Relaxed structures from a DFT study of SiF3 adsorbed on W(110)

They can include metastable forms and reference structures, such as a clean host or a free molecule. Learned potentials proposed many of the starting structures, and made any amorphous part.

A slab (F3SiW64), relaxed in rev-vdW-DF2 with the first 32 atoms held:
68
Lattice="10.9878 0 0 -3.6626 10.3594 0 0 0 22.5" pbc="T T F"
W 0 0 6
W 2.747 0 6
W 5.494 0 6
W 8.241 0 6
W -0.916 2.59 6
W 1.831 2.59 6
W 4.578 2.59 6
W 7.325 2.59 6
W -1.831 5.18 6
W 0.916 5.18 6
W 3.663 5.18 6
W 6.41 5.18 6
W -2.747 7.769 6
W 0 7.769 6
W 2.747 7.769 6
W 5.494 7.769 6
W 0.916 1.295 8.243
W 3.663 1.295 8.243
W 6.41 1.295 8.243
W 9.156 1.295 8.243
W 0 3.885 8.243
W 2.747 3.885 8.243
W 5.494 3.885 8.243
W 8.241 3.885 8.243
W -0.916 6.475 8.243
W 1.831 6.475 8.243
W 4.578 6.475 8.243
W 7.325 6.475 8.243
W -1.831 9.064 8.243
W 0.916 9.064 8.243
W 3.663 9.064 8.243
W 6.41 9.064 8.243
W 0.004 0.005 10.492
W 5.495 0 10.485
W 8.236 0.002 10.491
W 1.828 2.583 10.486
W 4.574 2.594 10.489
W 7.322 2.591 10.489
W 10.07 2.59 10.491
W 0.921 5.178 10.497
W 3.65 5.174 10.492
W 6.404 5.186 10.494
W 9.154 5.18 10.485
W -2.742 7.768 10.485
W 0.007 7.764 10.49
W 2.754 7.765 10.502
W 5.512 7.786 10.456
W -0.915 10.357 10.487
W 3.666 1.284 12.644
W -0.015 3.875 12.643
W 6.401 9.047 12.639
W 0.911 9.084 12.647
W 0.911 1.286 12.652
W 6.41 1.299 12.663
W 9.153 1.291 12.66
W 2.749 3.87 12.689
W 5.522 3.883 12.656
W 8.242 3.878 12.659
W -0.934 6.471 12.653
W 1.79 6.51 12.702
W 4.583 6.461 12.696
W 7.325 6.464 12.663
W -1.834 9.058 12.654
W 3.662 9.072 12.659
Si 3.577 5.8 14.875
F 3.054 4.182 14.983
F 2.019 6.432 15.061
F 4.176 6.007 16.344

A slab (F3SiW64), relaxed in rev-vdW-DF2 with the first 32 atoms held:
68
Lattice="10.9878 0 0 -3.6626 10.3594 0 0 0 22.5" pbc="T T F"
W 0 0 6
W 2.747 0 6
W 5.494 0 6
W 8.241 0 6
W -0.916 2.59 6
W 1.831 2.59 6
W 4.578 2.59 6
W 7.325 2.59 6
W -1.831 5.18 6
W 0.916 5.18 6
W 3.663 5.18 6
W 6.41 5.18 6
W -2.747 7.769 6
W 0 7.769 6
W 2.747 7.769 6
W 5.494 7.769 6
W 0.916 1.295 8.243
W 3.663 1.295 8.243
W 6.41 1.295 8.243
W 9.156 1.295 8.243
W 0 3.885 8.243
W 2.747 3.885 8.243
W 5.494 3.885 8.243
W 8.241 3.885 8.243
W -0.916 6.475 8.243
W 1.831 6.475 8.243
W 4.578 6.475 8.243
W 7.325 6.475 8.243
W -1.831 9.064 8.243
W 0.916 9.064 8.243
W 3.663 9.064 8.243
W 6.41 9.064 8.243
W 2.75 -0.001 10.49
W 8.25 0.01 10.477
W -0.914 2.594 10.489
W 1.832 2.589 10.494
W 4.58 2.587 10.49
W 7.323 2.592 10.482
W -1.832 5.181 10.486
W 0.912 5.177 10.489
W 3.666 5.176 10.491
W 6.403 5.183 10.491
W -0.003 7.771 10.482
W 2.741 7.757 10.477
W 5.486 7.775 10.508
W 8.235 7.775 10.491
W -3.658 10.357 10.491
W 1.837 10.356 10.491
W 9.152 1.308 12.634
W 1.818 6.474 12.634
W 7.343 6.462 12.634
W 0.926 1.302 12.656
W 3.664 1.294 12.66
W 6.41 1.295 12.662
W -0.001 3.885 12.659
W 2.743 3.873 12.656
W 5.495 3.869 12.652
W 8.24 3.884 12.655
W 4.584 6.45 12.701
W -0.915 6.476 12.655
W -1.816 9.069 12.652
W 0.916 9.064 12.662
W 3.645 9.077 12.685
W 6.436 9.067 12.701
Si 4.547 8.438 14.916
F 4.695 6.774 15.101
F 6.165 8.855 15.1
F 3.951 8.861 16.339

A slab (F3SiW64), relaxed in rev-vdW-DF2 with the first 32 atoms held:
68
Lattice="10.9878 0 0 -3.6626 10.3594 0 0 0 22.5" pbc="T T F"
W 0 0 6
W 2.747 0 6
W 5.494 0 6
W 8.241 0 6
W -0.916 2.59 6
W 1.831 2.59 6
W 4.578 2.59 6
W 7.325 2.59 6
W -1.831 5.18 6
W 0.916 5.18 6
W 3.663 5.18 6
W 6.41 5.18 6
W -2.747 7.769 6
W 0 7.769 6
W 2.747 7.769 6
W 5.494 7.769 6
W 0.916 1.295 8.243
W 3.663 1.295 8.243
W 6.41 1.295 8.243
W 9.156 1.295 8.243
W 0 3.885 8.243
W 2.747 3.885 8.243
W 5.494 3.885 8.243
W 8.241 3.885 8.243
W -0.916 6.475 8.243
W 1.831 6.475 8.243
W 4.578 6.475 8.243
W 7.325 6.475 8.243
W -1.831 9.064 8.243
W 0.916 9.064 8.243
W 3.663 9.064 8.243
W 6.41 9.064 8.243
W 5.492 0.002 10.49
W 8.24 0.001 10.494
W 1.822 2.58 10.477
W 4.573 2.594 10.491
W 7.322 2.591 10.49
W 10.068 2.592 10.491
W -1.826 5.174 10.491
W 0.924 5.174 10.508
W 3.669 5.192 10.477
W 6.412 5.179 10.482
W -2.746 7.769 10.486
W 0.007 7.766 10.491
W 2.743 7.773 10.491
W 5.497 7.772 10.489
W -0.914 10.357 10.482
W 7.323 10.355 10.489
W 0.92 1.282 12.633
W -0.934 6.487 12.633
W 4.592 6.475 12.634
W 3.662 1.295 12.662
W 6.408 1.296 12.66
W 9.147 1.288 12.656
W -0.026 3.883 12.702
W 2.765 3.872 12.685
W 5.494 3.885 12.663
W 8.225 3.88 12.652
W 1.825 6.5 12.702
W 7.325 6.474 12.655
W -1.831 9.065 12.655
W 0.915 9.08 12.652
W 3.666 9.076 12.656
W 6.41 9.064 12.659
Si 1.863 4.509 14.915
F 0.243 4.096 15.096
F 1.715 6.174 15.099
F 2.456 4.088 16.34
